Relaxed structures from a DFT study of B on Ge's site at the 90° Shockley partial in Ge (Fd-3m)

They can include metastable forms and reference structures, such as a clean host or a free molecule. Learned potentials proposed many of the starting structures, and made any amorphous part.

The defect in the dipole's cell (BGe575, charge -1), relaxed in r2SCAN:
576
Lattice="19.6782 -19.7375 0.0104 21.9969 19.7375 -0.0297 0 0 16.0607" pbc="T T T"
Ge 20.503 -16.856 0.014
Ge 22.784 -16.017 0.013
Ge 15.732 -13.574 0.01
Ge 22.696 -13.558 0.009
Ge 18.05 -12.741 0.013
Ge 24.975 -12.69 0.006
Ge 11.008 -10.301 0.016
Ge 18.021 -10.272 0.009
Ge 24.953 -10.248 0.002
Ge 20.344 -9.45 0.008
Ge 20.377 -6.986 0.009
Ge 27.278 -6.99 -0.006
Ge 15.733 -6.158 0.002
Ge 22.703 -6.163 0.004
Ge 29.582 -6.184 0.005
Ge 8.611 -6.145 0.009
Ge 15.838 -3.688 0.003
Ge 22.814 -3.701 0.006
Ge 29.691 -3.743 -0.002
Ge 3.82 -2.877 0.02
Ge 18.212 -2.876 0.002
Ge 25.148 -2.88 -0.005
Ge 18.525 -0.423 0.009
Ge 1.122 0.414 0.029
Ge 20.861 0.418 -0.011
Ge 35.52 2.791 -0.011
Ge 7.674 2.922 -0.006
Ge 21.154 2.872 0.001
Ge 14.358 3.024 0.016
Ge 30.624 3.579 0.038
Ge 23.502 3.701 -0.001
Ge 37.818 3.694 -0.009
Ge 16.66 3.773 0.003
Ge 30.65 6.082 0.014
Ge 16.717 6.211 0.005
Ge 23.609 6.163 -0.002
Ge 32.998 6.93 -0.012
Ge 19.025 7.012 -0.002
Ge 25.952 6.972 0
Ge 25.98 9.442 -0.003
Ge 19.041 9.459 -0.001
Ge 14.443 10.309 0.001
Ge 21.346 10.284 -0.008
Ge 28.315 10.257 0.009
Ge 21.307 12.741 -0.011
Ge 28.288 12.737 -0.005
Ge 14.396 12.753 0.003
Ge 16.703 13.515 -0.012
Ge 23.613 13.564 -0.012
Ge 23.513 16.025 -0.015
Ge 3.49 -0.412 0.08
Ge 7.95 0.452 0.071
Ge 13.927 0.646 0.275
Ge 32.483 -0.737 0.624
Ge 11.606 0.653 1.304
Ge 34.783 -0.653 1.708
Ge 11.044 3.007 1.84
Ge 12.198 -6.083 1.943
Ge 12.234 -3.576 1.875
Ge 24.348 0.404 1.935
Ge 8.717 7.072 1.937
Ge 17.042 -16.86 2.018
Ge 19.336 -16.017 2.022
Ge 19.234 -13.559 2.017
Ge 26.126 -13.524 1.998
Ge 14.503 -12.801 2.016
Ge 21.537 -12.731 2.014
Ge 14.502 -10.302 2.009
Ge 21.506 -10.273 2.011
Ge 28.38 -10.244 1.981
Ge 16.841 -9.465 2.019
Ge 30.692 -9.485 2
Ge 9.838 -9.44 2.025
Ge 23.81 -9.436 2.011
Ge 30.689 -7.067 2
Ge 16.877 -6.983 2.022
Ge 23.841 -6.984 2.01
Ge 9.843 -6.929 2.012
Ge 19.223 -6.168 2.018
Ge 26.153 -6.167 2
Ge 5.028 -3.689 2.033
Ge 19.333 -3.7 2.022
Ge 26.275 -3.715 1.992
Ge 35.22 -3.039 2.002
Ge 21.684 -2.875 2.01
Ge 28.6 -2.92 2.014
Ge 7.351 -2.827 2.043
Ge 14.681 -2.814 1.988
Ge 28.817 -0.458 1.953
Ge 21.974 -0.419 1.99
Ge 17.495 0.428 2.039
Ge 39.355 0.413 1.979
Ge 4.263 2.887 2.014
Ge 17.718 2.887 2.015
Ge 24.661 2.858 1.994
Ge 34.175 3.514 1.989
Ge 27.057 3.64 1.987
Ge 20.042 3.707 2.01
Ge 6.508 3.771 1.98
Ge 13.272 3.906 1.996
Ge 34.16 6.039 1.988
Ge 27.129 6.123 1.996
Ge 20.144 6.165 2.006
Ge 13.298 6.312 2.008
Ge 29.492 6.916 2.037
Ge 22.465 6.995 2.004
Ge 15.602 7.061 2.006
Ge 29.507 9.422 2.015
Ge 15.596 9.495 2.007
Ge 22.496 9.458 2.003
Ge 17.898 10.287 2.006
Ge 24.818 10.279 2.002
Ge 17.856 12.728 2.002
Ge 24.79 12.747 1.999
Ge 20.142 13.558 1.997
Ge 27.112 13.579 2.002
Ge 20.017 16.008 1.973
Ge 22.303 16.844 1.983
Ge 22.006 19.308 1.998
Ge 32.978 -6.275 2.093
Ge 32.943 -3.855 2.078
Ge 15.18 -0.382 2.085
Ge 4.666 0.435 2.087
Ge 31.721 2.723 2.097
Ge 7.082 -0.354 2.196
Ge 31.127 0.3 2.376
Ge 11.741 -0.354 3.608
Ge 35.748 0.339 3.812
Ge 11.129 -2.763 3.91
Ge 38.165 -0.443 3.931
Ge 27.675 0.373 3.933
Ge 9.886 3.858 3.861
Ge 9.873 6.281 3.921
Ge 20.51 -16.852 4.029
Ge 22.789 -16.01 4.031
Ge 15.726 -13.589 4.019
Ge 22.691 -13.559 4.023
Ge 18.047 -12.753 4.022
Ge 24.978 -12.726 4.016
Ge 11.007 -10.311 4.026
Ge 18.023 -10.285 4.021
Ge 24.942 -10.282 4.015
Ge 20.345 -9.459 4.019
Ge 27.234 -9.463 3.997
Ge 13.334 -9.433 4.008
Ge 20.382 -6.996 4.019
Ge 27.24 -7.036 4.008
Ge 13.352 -6.926 3.986
Ge 29.551 -6.308 4.008
Ge 22.703 -6.165 4.016
Ge 8.68 -6.058 4.031
Ge 15.715 -6.13 4.027
Ge 29.581 -3.903 4.022
Ge 36.324 -3.776 4.042
Ge 22.822 -3.708 4.008
Ge 15.793 -3.647 4.036
Ge 8.666 -3.534 4.024
Ge 3.786 -2.889 4.027
Ge 18.191 -2.86 4.032
Ge 25.151 -2.888 3.998
Ge 3.47 -0.423 4.035
Ge 25.36 -0.43 3.982
Ge 1.142 0.422 4.007
Ge 20.88 0.417 4.034
Ge 28.168 2.804 4.033
Ge 35.484 2.811 3.975
Ge 14.293 2.914 3.98
Ge 21.167 2.872 4.015
Ge 7.621 3.018 4.014
Ge 16.604 3.724 4.014
Ge 23.517 3.697 4.003
Ge 37.805 3.678 3.987
Ge 16.692 6.181 4.013
Ge 23.621 6.166 4.006
Ge 33 6.913 4.007
Ge 19.006 6.987 4.011
Ge 25.968 6.977 4.002
Ge 12.159 7.079 4.014
Ge 19.03 9.438 4.009
Ge 12.151 9.497 4.02
Ge 25.999 9.458 4.004
Ge 14.464 10.254 4.04
Ge 21.334 10.273 4.01
Ge 28.339 10.291 4.014
Ge 21.298 12.731 4.006
Ge 28.335 12.789 4.006
Ge 16.716 13.521 4.025
Ge 23.601 13.553 4.004
Ge 23.485 16.011 3.993
Ge 18.89 16.843 3.996
Ge 31.814 -3.016 4.146
Ge 18.505 -0.405 4.087
Ge 14.036 0.451 4.063
Ge 30.618 3.547 4.134
Ge 30.648 6.059 4.073
Ge 14.443 12.674 4.073
Ge 8.048 0.629 4.3
Ge 31.247 -0.668 4.699
Ge 10.358 0.643 5.342
Ge 28.93 -0.648 5.743
Ge 34.894 -0.459 5.947
Ge 39.343 0.406 5.938
Ge 10.921 2.985 5.87
Ge 17.014 -16.868 6.031
Ge 19.317 -16.031 6.036
Ge 19.223 -13.57 6.034
Ge 26.123 -13.509 6.039
Ge 14.552 -12.747 6.027
Ge 21.528 -12.742 6.032
Ge 14.528 -10.267 6.013
Ge 21.494 -10.284 6.03
Ge 28.386 -10.255 6.001
Ge 9.838 -9.45 6.036
Ge 23.798 -9.456 6.023
Ge 30.686 -9.457 6.038
Ge 16.861 -9.448 6.025
Ge 16.894 -6.977 6.022
Ge 23.823 -7.008 6.025
Ge 30.68 -7.036 6.046
Ge 9.843 -6.942 6.034
Ge 19.237 -6.165 6.025
Ge 26.13 -6.204 6.018
Ge 12.191 -6.092 6.01
Ge 26.196 -3.767 6.02
Ge 5.002 -3.711 6.027
Ge 19.357 -3.703 6.024
Ge 12.221 -3.587 5.985
Ge 28.501 -3.025 6.008
Ge 21.711 -2.875 6.023
Ge 35.168 -2.927 6.03
Ge 7.308 -2.824 6.019
Ge 21.995 -0.421 6.034
Ge 24.332 0.418 6.014
Ge 4.268 2.899 6.028
Ge 17.702 2.886 6.028
Ge 24.64 2.872 6.021
Ge 13.232 3.748 5.998
Ge 20.037 3.701 6.019
Ge 27.015 3.678 6.02
Ge 34.313 3.653 6.023
Ge 6.518 3.794 6.042
Ge 27.113 6.149 6.02
Ge 34.23 6.131 6.013
Ge 13.265 6.194 6.007
Ge 20.139 6.163 6.02
Ge 29.471 6.946 6.05
Ge 8.732 7.05 5.957
Ge 15.572 6.998 6.029
Ge 22.465 6.985 6.015
Ge 15.589 9.437 6.046
Ge 22.493 9.449 6.016
Ge 29.499 9.439 6.028
Ge 17.892 10.249 6.021
Ge 24.817 10.265 6.013
Ge 17.863 12.69 6.018
Ge 24.783 12.734 6.01
Ge 20.142 13.556 6.014
Ge 27.102 13.56 6.011
Ge 20.048 16.014 6.01
Ge 22.329 16.85 6.008
Ge 22.032 19.317 5.98
Ge 32.979 -6.264 6.089
Ge 32.949 -3.844 6.141
Ge 14.635 -2.812 6.068
Ge 6.8 -0.384 6.129
Ge 4.495 0.431 6.067
Ge 17.323 0.438 6.096
Ge 31.991 2.783 6.135
Ge 14.896 -0.342 6.203
Ge 32.612 0.37 6.427
Ge 10.228 -0.387 7.621
Ge 10.849 -2.802 7.915
Ge 27.965 0.334 7.854
Ge 36.037 0.374 7.923
Ge 9.889 3.845 7.912
Ge 20.501 -16.857 8.046
Ge 22.783 -16.018 8.044
Ge 15.735 -13.569 8.042
Ge 22.695 -13.559 8.04
Ge 18.053 -12.738 8.044
Ge 24.974 -12.691 8.037
Ge 11.008 -10.304 8.046
Ge 18.023 -10.27 8.04
Ge 24.951 -10.249 8.034
Ge 13.345 -9.458 8.024
Ge 20.346 -9.448 8.038
Ge 27.252 -9.43 8.01
Ge 13.378 -6.967 8
Ge 20.38 -6.985 8.039
Ge 27.276 -6.99 8.027
Ge 15.733 -6.159 8.032
Ge 22.707 -6.162 8.035
Ge 8.61 -6.146 8.038
Ge 36.312 -3.797 8.018
Ge 8.524 -3.668 8.027
Ge 15.839 -3.688 8.031
Ge 22.827 -3.7 8.04
Ge 18.214 -2.876 8.03
Ge 25.167 -2.88 8.037
Ge 18.526 -0.421 8.039
Ge 25.536 -0.435 7.96
Ge 38.34 -0.439 7.984
Ge 20.863 0.418 8.019
Ge 28.214 2.803 7.987
Ge 35.523 2.811 8.034
Ge 7.672 2.92 8.025
Ge 21.154 2.872 8.031
Ge 14.357 3.026 8.047
Ge 23.503 3.7 8.029
Ge 37.824 3.702 8.026
Ge 16.658 3.778 8.037
Ge 30.654 6.072 8.046
Ge 16.714 6.217 8.043
Ge 23.609 6.163 8.028
Ge 9.865 6.267 7.966
Ge 33 6.926 8.02
Ge 12.163 7.044 8.01
Ge 19.024 7.011 8.03
Ge 25.952 6.971 8.03
Ge 25.98 9.441 8.027
Ge 12.158 9.465 8.02
Ge 19.041 9.458 8.035
Ge 21.345 10.285 8.025
Ge 28.315 10.255 8.036
Ge 21.306 12.743 8.024
Ge 28.287 12.736 8.024
Ge 16.716 13.507 8.016
Ge 23.612 13.564 8.02
Ge 23.505 16.025 8.024
Ge 18.883 16.831 8.018
Ge 29.584 -6.191 8.054
Ge 29.623 -3.745 8.062
Ge 3.815 -2.879 8.054
Ge 3.488 -0.414 8.113
Ge 1.12 0.413 8.062
Ge 7.948 0.45 8.102
Ge 30.63 3.563 8.076
Ge 14.456 10.266 8.056
Ge 14.426 12.697 8.095
Ge 31.935 -3.002 8.22
Ge 13.926 0.647 8.305
Ge 32.49 -0.656 8.709
Ge 11.605 0.653 9.335
Ge 34.798 -0.647 9.75
Ge 12.234 -3.577 9.904
Ge 11.043 3.007 9.872
Ge 19.235 -13.558 10.048
Ge 26.126 -13.523 10.029
Ge 14.503 -12.8 10.049
Ge 21.537 -12.73 10.046
Ge 14.502 -10.302 10.04
Ge 21.507 -10.272 10.043
Ge 28.382 -10.242 10.014
Ge 16.841 -9.464 10.049
Ge 30.693 -9.482 10.036
Ge 23.811 -9.436 10.044
Ge 23.843 -6.983 10.042
Ge 9.843 -6.929 10.041
Ge 19.223 -6.168 10.047
Ge 26.154 -6.166 10.037
Ge 12.198 -6.083 9.973
Ge 19.334 -3.7 10.05
Ge 21.685 -2.875 10.039
Ge 14.681 -2.814 10.017
Ge 28.828 -0.457 9.996
Ge 21.976 -0.419 10.02
Ge 24.352 0.404 9.969
Ge 39.357 0.414 10.021
Ge 4.264 2.888 10.044
Ge 17.718 2.886 10.046
Ge 24.661 2.858 10.024
Ge 34.172 3.515 10.036
Ge 27.058 3.639 10.02
Ge 20.042 3.707 10.04
Ge 6.508 3.771 10.01
Ge 13.272 3.906 10.028
Ge 34.16 6.04 10.024
Ge 27.129 6.122 10.026
Ge 20.144 6.165 10.037
Ge 13.298 6.312 10.043
Ge 22.465 6.995 10.034
Ge 8.717 7.074 9.968
Ge 29.507 9.422 10.042
Ge 22.496 9.458 10.034
Ge 17.897 10.287 10.042
Ge 24.818 10.279 10.032
Ge 17.854 12.729 10.044
Ge 24.79 12.747 10.031
Ge 20.14 13.558 10.034
Ge 27.112 13.578 10.032
Ge 20.015 16.008 10.043
Ge 22.302 16.844 10.032
Ge 22.007 19.308 10.034
Ge 17.042 -16.859 10.054
Ge 19.336 -16.017 10.055
Ge 9.838 -9.44 10.054
Ge 30.691 -7.063 10.051
Ge 16.877 -6.983 10.052
Ge 32.98 -6.266 10.147
Ge 5.028 -3.689 10.064
Ge 26.278 -3.713 10.052
Ge 35.212 -3.038 10.052
Ge 28.605 -2.919 10.106
Ge 7.351 -2.827 10.073
Ge 15.18 -0.382 10.115
Ge 4.666 0.435 10.118
Ge 17.494 0.428 10.069
Ge 29.492 6.916 10.066
Ge 15.602 7.061 10.053
Ge 15.596 9.495 10.076
Ge 7.082 -0.354 10.227
Ge 31.716 2.726 10.155
Ge 32.939 -3.845 10.278
Ge 31.126 0.304 10.477
Ge 11.742 -0.354 11.638
Ge 11.13 -2.764 11.94
Ge 35.734 0.321 11.875
Ge 9.887 3.862 11.893
Ge 24.98 -12.724 12.048
Ge 24.945 -10.281 12.047
Ge 20.344 -9.46 12.05
Ge 27.237 -9.459 12.03
Ge 13.335 -9.431 12.039
Ge 20.38 -6.997 12.049
Ge 27.243 -7.034 12.042
Ge 13.352 -6.925 12.015
Ge 22.7 -6.166 12.047
Ge 22.811 -3.708 12.042
Ge 25.136 -2.886 12.04
Ge 25.364 -0.429 12.016
Ge 38.155 -0.443 11.969
Ge 1.145 0.423 12.041
Ge 27.682 0.371 11.974
Ge 35.481 2.799 12.018
Ge 14.294 2.913 12.012
Ge 21.167 2.872 12.044
Ge 7.623 3.021 12.045
Ge 16.605 3.72 12.048
Ge 23.517 3.698 12.033
Ge 37.801 3.674 12.021
Ge 23.621 6.166 12.036
Ge 9.876 6.286 11.953
Ge 32.998 6.919 12.04
Ge 19.006 6.988 12.043
Ge 25.968 6.977 12.031
Ge 12.161 7.085 12.047
Ge 19.03 9.44 12.044
Ge 26 9.458 12.034
Ge 21.335 10.272 12.042
Ge 28.34 10.292 12.042
Ge 21.297 12.73 12.041
Ge 28.335 12.79 12.035
Ge 23.601 13.553 12.036
Ge 23.493 16.011 12.031
Ge 20.512 -16.851 12.061
Ge 22.791 -16.008 12.062
Ge 15.724 -13.592 12.051
Ge 22.692 -13.557 12.054
Ge 18.045 -12.754 12.053
Ge 11.006 -10.308 12.057
Ge 18.022 -10.286 12.051
Ge 29.55 -6.3 12.059
Ge 8.681 -6.057 12.06
Ge 15.715 -6.13 12.057
Ge 29.652 -3.899 12.096
Ge 36.259 -3.766 12.131
Ge 15.792 -3.647 12.064
Ge 8.668 -3.534 12.053
Ge 3.791 -2.888 12.061
Ge 18.189 -2.861 12.059
Ge 3.473 -0.422 12.067
Ge 18.505 -0.407 12.116
Ge 14.036 0.45 12.094
Ge 20.879 0.417 12.063
Ge 28.167 2.805 12.068
Ge 30.644 6.074 12.107
Ge 16.694 6.175 12.051
Ge 12.155 9.505 12.057
Ge 14.451 10.303 12.095
Ge 16.699 13.533 12.054
Ge 18.842 16.84 12.054
Ge 30.61 3.569 12.175
Ge 14.41 12.735 12.169
Ge 8.049 0.631 12.33
Ge 31.93 -3.121 12.465
Ge 31.273 -0.732 12.78
Ge 10.36 0.644 13.372
Ge 28.935 -0.669 13.779
Ge 10.922 2.986 13.9
Ge 14.528 -10.265 14.044
Ge 28.41 -10.227 14.032
Ge 26.124 -6.207 14.049
Ge 12.192 -6.091 14.04
Ge 12.222 -3.587 14.015
Ge 28.493 -3.043 14.045
Ge 7.313 -2.823 14.049
Ge 34.84 -0.532 13.978
Ge 24.327 0.42 14.044
Ge 39.341 0.405 13.969
Ge 13.232 3.749 14.028
Ge 20.038 3.7 14.049
Ge 34.23 6.136 14.043
Ge 13.266 6.195 14.037
Ge 20.141 6.162 14.05
Ge 22.467 6.984 14.045
Ge 8.743 7.072 13.987
Ge 22.495 9.447 14.046
Ge 24.819 10.265 14.044
Ge 17.852 12.7 14.047
Ge 24.785 12.733 14.04
Ge 20.135 13.556 14.044
Ge 27.104 13.56 14.041
Ge 20.043 16.014 14.04
Ge 22.325 16.851 14.038
Ge 22.03 19.318 14.01
Ge 17.016 -16.869 14.061
Ge 19.317 -16.031 14.066
Ge 19.222 -13.57 14.064
Ge 26.133 -13.497 14.069
Ge 14.552 -12.745 14.057
Ge 21.527 -12.743 14.063
Ge 21.493 -10.285 14.061
Ge 23.796 -9.458 14.053
Ge 9.837 -9.447 14.067
Ge 16.861 -9.447 14.056
Ge 30.712 -9.407 14.068
Ge 16.893 -6.977 14.053
Ge 23.819 -7.011 14.056
Ge 30.745 -6.975 14.077
Ge 9.843 -6.94 14.064
Ge 19.235 -6.166 14.055
Ge 32.974 -5.952 14.128
Ge 26.189 -3.773 14.051
Ge 5.01 -3.711 14.058
Ge 19.349 -3.703 14.054
Ge 34.887 -3.041 14.07
Ge 21.699 -2.874 14.053
Ge 14.635 -2.813 14.098
Ge 21.992 -0.421 14.064
Ge 4.5 0.435 14.098
Ge 17.324 0.434 14.126
Ge 4.274 2.905 14.058
Ge 17.705 2.88 14.058
Ge 24.638 2.874 14.052
Ge 27.012 3.682 14.051
Ge 34.308 3.66 14.054
Ge 6.524 3.803 14.073
Ge 27.111 6.152 14.051
Ge 15.57 7.004 14.059
Ge 29.466 6.957 14.082
Ge 15.585 9.445 14.076
Ge 29.497 9.447 14.059
Ge 17.889 10.258 14.051
B 32.96 -3.842 14.17
Ge 6.803 -0.383 14.159
Ge 14.897 -0.344 14.233
Ge 31.985 2.8 14.164
Ge 32.601 0.397 14.465
Ge 10.229 -0.387 15.651
Ge 10.85 -2.801 15.946
Ge 27.959 0.332 15.873
Ge 36.017 0.344 15.925
Ge 9.89 3.849 15.941
Ge 27.254 -9.427 16.038
Ge 13.378 -6.967 16.031
Ge 36.256 -3.792 15.994
Ge 32.059 -3.105 15.967
Ge 25.53 -0.434 15.987
Ge 38.328 -0.441 16.008
Ge 28.213 2.803 16.015
Ge 9.867 6.271 15.995
Ge 12.165 7.05 16.037
Ge 12.16 9.471 16.043
Ge 18.841 16.828 16.021
Ge 13.345 -9.456 16.054
Ge 8.526 -3.668 16.058
